Relaxed point defects in AsN31Li32Hf16 (P3m1)

Each is one defect in a periodic cell, named by the atoms that it adds and removes. Nearby atoms may have rearranged, and its site needn't be the most stable one. Unless it was free, the lattice is the bulk crystal's, which may come from another functional.

One N vacancy (As2Hf32Li64N61), relaxed in r2SCAN:
159
Lattice="0 0 10.9983 13.0549 0 0 -19.5824 11.3059 10.9983" pbc="T T T"
N 3.347 0.006 1.199
N 9.724 0.002 1.215
Li -3.293 1.901 2.101
Li 3.277 1.92 2.086
Li 6.526 1.897 2.111
Li 0.005 2.174 2.209
Li 6.522 0.006 3.395
Li 9.728 0.043 3.408
Li 3.392 0.093 3.38
Li -4.91 2.835 3.421
Li 4.906 2.833 3.414
Li -1.701 2.86 3.408
Li 1.69 2.865 3.418
N -3.294 1.902 4.283
N 3.283 1.914 4.291
N 6.524 1.891 4.287
N 0.014 1.938 4.38
Hf 4.918 0.945 5.508
Hf -1.745 1.007 5.483
Hf 8.125 0.952 5.522
Hf -6.524 3.767 5.512
Hf -3.29 3.794 5.522
Hf -0.029 3.811 5.462
Hf 3.294 3.824 5.504
Hf 1.736 1.148 5.571
N 3.318 -0.001 6.684
N 6.523 0.005 6.706
N 9.709 0.01 6.708
N -4.91 2.835 6.715
N 4.908 2.841 6.713
N -1.682 2.892 6.708
N 1.676 2.894 6.732
N -6.534 5.635 6.713
N -9.795 5.655 6.709
N -3.271 5.654 6.706
N -0.012 5.674 6.7
Li -3.294 1.902 7.6
Li 3.337 1.927 7.628
Li 6.522 1.899 7.613
Li -8.146 4.703 7.614
Li -4.911 4.709 7.613
Li -1.645 4.737 7.583
Li 1.631 4.744 7.583
Li -13.055 7.537 7.576
Li -9.82 7.522 7.583
Li -6.528 7.452 7.628
Li -3.259 7.499 7.596
Li -0.026 2.18 7.713
Li 3.307 0.04 8.912
Li 6.536 0.011 8.912
Li 9.725 0.048 8.925
Li -4.904 2.831 8.928
Li 4.923 2.843 8.936
Li -1.706 2.86 8.925
Li 1.692 2.853 8.916
Li -6.528 5.621 8.936
Li -3.269 5.64 8.912
Li -9.789 5.652 8.903
Li -0.004 5.657 8.885
Li -8.152 8.414 8.916
Li -4.909 8.422 8.912
Li -14.68 8.476 8.881
Li -11.428 8.481 8.885
Li 0.002 -0.001 9.238
N -3.284 1.896 9.796
N 3.293 1.9 9.779
N 6.533 1.891 9.793
N -8.154 4.708 9.791
N -4.899 4.703 9.793
N -1.637 4.718 9.782
N 1.634 4.72 9.777
N -13.054 7.537 9.77
N -9.798 7.531 9.777
N -6.527 7.504 9.779
N -3.257 7.529 9.767
N 0 1.919 9.861
Hf -16.296 9.408 10.944
Hf 4.92 0.943 11.019
Hf 8.134 0.941 11.023
Hf -1.725 0.996 10.997
Hf 1.732 0.994 10.98
Hf -6.525 3.767 11.01
Hf -3.275 3.791 11.023
Hf 0.002 3.777 10.974
Hf 3.274 3.794 11.011
Hf -11.432 6.6 10.981
Hf -8.176 6.574 11.011
Hf -4.884 6.573 11.019
Hf -1.62 6.595 10.978
Hf -6.523 9.309 10.98
Hf -13.049 9.411 10.978
Hf -9.797 9.416 10.974
N -4.907 2.833 12.216
N 4.903 2.833 12.211
N -1.668 2.884 12.213
N 1.67 2.891 12.203
N -6.529 5.643 12.211
N -9.795 5.655 12.201
N -3.26 5.654 12.203
N -0.001 5.672 12.194
N -8.196 8.414 12.203
N -4.859 8.404 12.197
N -14.673 8.471 12.185
N -11.44 8.471 12.194
N -13.054 11.303 12.203
As -19.553 11.289 12.631
Li -8.156 4.709 13.103
Li -4.907 4.705 13.109
Li -1.632 4.737 13.076
Li 1.631 4.733 13.07
Li -13.067 7.544 13.068
Li -9.811 7.527 13.07
Li -6.552 7.508 13.084
Li -3.231 7.53 13.062
Li -17.644 10.187 13.13
Li -14.664 10.339 13.062
Li -11.446 10.351 13.076
Li -8.408 10.215 13.208
Li -6.528 5.64 14.412
Li -9.809 5.663 14.385
Li -3.272 5.655 14.393
Li 0.005 5.672 14.369
Li -4.912 8.322 14.378
Li -8.164 8.409 14.416
Li -14.7 8.487 14.388
Li -11.438 8.466 14.369
Li -19.567 11.297 14.812
N -8.166 4.714 15.277
N -4.903 4.711 15.286
N -1.635 4.728 15.271
N 1.63 4.732 15.28
N -13.062 7.542 15.275
N -9.81 7.528 15.28
N -6.543 7.506 15.289
N -3.262 7.534 15.284
N -14.683 10.364 15.284
N -11.44 10.358 15.271
N -8.199 10.324 15.379
Hf -8.192 6.541 16.502
Hf -11.442 6.606 16.475
Hf -4.887 6.574 16.506
Hf -1.63 6.589 16.468
Hf -16.251 9.382 16.542
Hf -13.049 9.423 16.468
Hf -9.843 9.425 16.46
Hf -6.654 9.229 16.569
N -8.195 8.407 17.73
N -4.868 8.433 17.682
N -14.704 8.489 17.694
N -11.447 8.479 17.698
As -19.572 11.3 18.054
Li -14.651 10.379 18.595
Li -11.452 10.362 18.581
Li -17.703 10.221 18.676
Li -8.429 10.239 18.711
N -14.676 10.362 20.765
N -11.432 10.365 20.781
N -17.916 10.344 20.851
N -8.189 10.346 20.859
